Relaxed point defects in ZrSe2 (P-3m1)

Each is one defect in a periodic cell, named by the atoms that it adds and removes. Nearby atoms may have rearranged, and its site needn't be the most stable one. Unless it was free, the lattice is the bulk crystal's, which may come from another functional.

One interstitial F atom (FSe36Zr18, charge -1), relaxed in r2SCAN+rVV10:
55
Lattice="11.3648 0 0 5.6824 9.8422 0 0 0 12.3665" pbc="T T T"
Zr 11.362 0.002 0.861
Se 3.818 2.212 1.543
Se 7.558 2.217 1.538
Se 5.695 5.441 1.532
Se 9.485 5.479 1.534
Se 13.246 5.486 1.549
Se 11.373 8.727 1.558
Se 11.375 2.509 1.679
Se 7.856 8.599 1.68
Se 14.88 8.592 1.678
F 0.001 0.002 3.089
Se 9.194 1.245 4.503
Se 2.168 1.253 4.498
Se 5.676 7.338 4.501
Se 5.679 1.116 4.619
Se 3.804 4.362 4.627
Se 7.57 4.369 4.637
Se 11.359 4.404 4.644
Se 9.492 7.633 4.64
Se 13.235 7.636 4.634
Zr 0.006 0.001 5.317
Zr 5.674 3.274 6.204
Zr 9.459 3.286 6.22
Zr 13.26 3.3 6.209
Zr 7.573 6.552 6.215
Zr 11.361 6.558 6.197
Zr 15.136 6.564 6.209
Zr 9.488 9.826 6.198
Zr 13.247 9.822 6.199
Se 11.368 1.977 7.468
Se 7.399 8.858 7.466
Se 15.326 8.851 7.485
Se 3.781 2.18 7.785
Se 7.583 2.173 7.784
Se 5.679 5.478 7.785
Se 9.476 5.47 7.782
Se 13.258 5.463 7.784
Se 11.359 8.752 7.783
Se 5.688 1.095 10.759
Se 3.792 4.38 10.758
Se 7.58 4.378 10.762
Se 11.372 4.366 10.755
Se 9.468 7.673 10.759
Se 13.274 7.67 10.758
Se 1.727 0.995 11.066
Se 9.651 0.986 11.078
Se 5.681 7.866 11.074
Zr 3.804 0.021 12.347
Zr 7.561 0.023 12.345
Zr 1.912 3.284 12.335
Zr 5.691 3.289 12.343
Zr 9.48 3.292 12.327
Zr 3.792 6.544 12.333
Zr 7.591 6.562 12.323
Zr 11.38 6.572 12.334

One interstitial F atom (FSe36Zr18, charge +1), relaxed in r2SCAN+rVV10:
55
Lattice="11.3648 0 0 5.6824 9.8422 0 0 0 12.3665" pbc="T T T"
Zr 7.628 6.405 0.011
Zr 5.618 9.652 0.029
Zr 9.471 9.791 0.06
Zr 9.71 3.135 0.289
F 10.622 1.39 1.26
Se 3.859 2.189 1.458
Se 5.674 5.392 1.531
Se 15.078 8.495 1.54
Se 11.382 8.669 1.532
Se 7.587 2.07 1.578
Se 13.168 5.398 1.618
Se 9.474 5.51 1.605
Se 7.546 8.73 1.571
Se 12.046 3.323 1.862
Se 1.831 1.132 4.625
Se 5.631 1.108 4.613
Se 9.427 1.136 4.633
Se 3.715 4.378 4.628
Se 7.536 4.382 4.634
Se 5.631 7.663 4.619
Se 9.432 7.663 4.643
Se 13.188 7.662 4.643
Se 11.277 4.433 4.753
Zr 3.735 0.019 6.172
Zr 7.532 0.017 6.183
Zr 11.314 0.01 6.187
Zr 5.629 3.297 6.176
Zr 13.2 3.299 6.242
Zr 7.526 6.575 6.188
Zr 15.101 6.575 6.184
Zr 9.401 3.295 6.264
Zr 11.306 6.597 6.276
Se 5.633 5.48 7.75
Se 3.741 2.189 7.76
Se 7.498 2.193 7.773
Se 11.309 2.178 7.786
Se 9.391 5.502 7.806
Se 13.229 5.49 7.79
Se 7.524 8.767 7.752
Se 11.308 8.806 7.778
Se 15.1 8.764 7.753
Se 3.966 4.352 10.627
Se 13.26 7.547 10.746
Se 5.697 7.585 10.748
Se 1.822 0.969 10.825
Se 5.701 1.013 10.772
Se 9.507 1.069 10.826
Se 11.335 4.277 10.794
Se 9.417 7.636 10.772
Se 7.776 4.263 10.881
Zr 2.119 3.24 12.015
Zr 3.903 6.479 12.224
Zr 11.309 6.553 12.232
Zr 5.828 3.195 12.313
Zr 13.267 9.757 12.289

One interstitial F atom (FSe36Zr18, atomic moments summing to 0.7 μB), loosely relaxed in r2SCAN+rVV10:
55
Lattice="11.3648 0 0 5.6824 9.8422 0 0 0 12.3665" pbc="T T T"
Zr 7.609 6.408 0.002
Zr 5.569 9.563 0.01
Zr 9.444 9.806 0.043
Zr 9.735 3.125 0.305
F 10.573 1.353 1.207
Se 3.859 2.174 1.508
Se 7.582 2.083 1.596
Se 5.69 5.376 1.553
Se 9.478 5.496 1.614
Se 13.23 5.522 1.587
Se 15.068 8.554 1.572
Se 7.538 8.716 1.574
Se 11.364 8.688 1.555
Se 12.029 3.27 1.888
Se 1.85 1.133 4.607
Se 5.646 1.108 4.591
Se 9.437 1.135 4.607
Se 3.726 4.379 4.607
Se 7.551 4.385 4.618
Se 5.642 7.666 4.601
Se 9.443 7.66 4.622
Se 13.199 7.663 4.626
Se 11.288 4.433 4.739
Zr 3.748 0.016 6.161
Zr 7.543 0.021 6.166
Zr 11.324 0.017 6.169
Zr 5.641 3.299 6.161
Zr 13.214 3.3 6.229
Zr 7.534 6.581 6.179
Zr 15.112 6.577 6.173
Zr 9.417 3.291 6.251
Zr 11.316 6.598 6.269
Se 5.643 5.478 7.74
Se 7.533 8.773 7.746
Se 15.114 8.764 7.74
Se 3.757 2.189 7.752
Se 7.507 2.192 7.768
Se 11.327 2.179 7.78
Se 9.398 5.496 7.801
Se 13.247 5.488 7.786
Se 11.327 8.809 7.771
Se 3.967 4.334 10.652
Se 13.259 7.57 10.739
Se 1.817 1.005 10.838
Se 5.696 1.019 10.775
Se 9.486 1.055 10.809
Se 11.326 4.28 10.799
Se 5.677 7.545 10.756
Se 9.425 7.64 10.773
Se 7.762 4.255 10.89
Zr 2.08 3.262 12.093
Zr 5.795 3.195 12.324
Zr 3.776 6.407 12.311
Zr 11.333 6.578 12.269
Zr 13.268 9.782 12.318
